Relaxed structures: Im-3m Mo(100) on Cmce Ba2PdF6(100)

4 cells of Mo(100) on 1 of Ba2PdF6(100), with [010] along [001]; the film is strained by −2.5% and −2.5% in the plane and +1.7% along its normal. The learned potential PET-MAD placed the film on the substrate, for up to three pairs of terminations. DFT then relaxed up to 6 Å on each side of the interface, with the rest of the substrate held and the rest of the film rigid, and the same atoms of each slab alone.

The interface (Ba12F36Mo32Pd6), relaxed in r2SCAN+rVV10:
86
Lattice="6.1398 0 0 0 6.141 0 0 0 51.2" pbc="T T F"
F 1.495 1.486 6.576
F 4.655 4.646 6.58
Ba 0.005 3.067 7.799
Ba 3.072 6.137 7.798
F 5.14 1 9.145
F 1.003 5.144 9.139
F 2.086 2.078 9.202
F 4.071 4.059 9.209
Pd 0.001 0 10.553
Pd 3.074 3.067 10.583
F 5.154 0.982 11.968
F 2.084 2.089 11.968
F 4.056 4.052 11.968
F 0.986 5.159 11.968
Ba 3.07 0 13.298
Ba 0 3.071 13.298
F 1.535 1.502 14.827
F 4.605 1.568 14.827
F 1.535 4.573 14.827
F 4.605 4.639 14.827
Ba 0 0 16.357
Ba 3.07 3.071 16.357
F 4.056 0.982 17.686
F 0.986 2.089 17.686
F 5.154 4.052 17.686
F 2.084 5.159 17.686
Pd 3.07 0 19.09
Pd 0 3.071 19.09
F 4.056 0.982 20.493
F 0.986 2.089 20.493
F 5.154 4.052 20.493
F 2.084 5.159 20.493
Ba 0 0 21.823
Ba 3.07 3.071 21.823
F 1.535 1.502 23.352
F 4.605 1.568 23.352
F 1.535 4.573 23.352
F 4.605 4.639 23.352
Ba 3.07 0 24.882
Ba 0 3.071 24.882
F 5.126 1.012 26.242
F 2.076 2.079 26.234
F 4.056 4.055 26.229
F 1.015 5.127 26.241
Pd 3.07 3.066 27.627
Pd 6.139 6.137 27.669
F 5.104 1.03 29.144
F 2.103 2.097 29.097
F 4.045 4.033 29.091
F 1.03 5.097 29.143
Ba 0.001 3.062 30.232
Ba 3.068 6.132 30.224
F 1.099 1.085 31.6
F 5.031 5.029 31.6
Mo 1.422 1.403 33.601
Mo 4.722 4.705 33.602
Mo 4.442 1.683 33.726
Mo 1.703 4.408 33.726
Mo 0.003 3.048 35.118
Mo 0.004 6.119 35.141
Mo 3.074 6.119 35.114
Mo 3.074 3.048 35.214
Mo 1.535 1.509 36.818
Mo 4.617 1.504 36.811
Mo 1.531 4.591 36.811
Mo 4.613 4.588 36.819
Mo 0.004 3.048 38.358
Mo 3.074 3.048 38.363
Mo 0.004 6.118 38.356
Mo 3.073 6.118 38.357
Mo 1.539 1.512 40.005
Mo 4.609 1.512 40.005
Mo 1.539 4.583 40.005
Mo 4.609 4.583 40.005
Mo 0.005 3.048 41.575
Mo 3.075 3.048 41.575
Mo 0.005 6.118 41.575
Mo 3.075 6.118 41.575
Mo 1.542 1.512 43.256
Mo 4.611 1.512 43.256
Mo 1.542 4.582 43.256
Mo 4.611 4.582 43.256
Mo 0.014 3.049 44.675
Mo 3.084 3.049 44.675
Mo 0.014 6.119 44.675
Mo 3.084 6.119 44.675

The strained slab of Im-3m Mo(100) alone (Mo32), relaxed in r2SCAN+rVV10:
32
Lattice="6.1398 0 0 0 6.141 0 0 0 24" pbc="T T F"
Mo 1.388 1.35 6.49
Mo 4.754 1.656 6.49
Mo 4.457 4.421 6.49
Mo 1.684 4.727 6.49
Mo 0.007 3.045 7.985
Mo 3.064 3.032 7.985
Mo 3.078 6.115 7.985
Mo 6.134 6.103 7.985
Mo 1.535 1.502 9.616
Mo 4.607 1.505 9.616
Mo 1.537 4.575 9.616
Mo 4.604 4.573 9.616
Mo 0.001 3.039 11.175
Mo 3.07 3.038 11.175
Mo 0 6.109 11.175
Mo 3.071 6.109 11.175
Mo 1.536 1.503 12.82
Mo 4.605 1.503 12.82
Mo 1.536 4.574 12.82
Mo 4.605 4.574 12.82
Mo 0.002 3.039 14.391
Mo 3.072 3.039 14.391
Mo 0.002 6.109 14.391
Mo 3.072 6.109 14.391
Mo 1.538 1.502 16.071
Mo 4.608 1.502 16.071
Mo 1.538 4.573 16.071
Mo 4.608 4.573 16.071
Mo 0.011 3.039 17.49
Mo 3.081 3.039 17.49
Mo 0.011 6.11 17.49
Mo 3.081 6.11 17.49
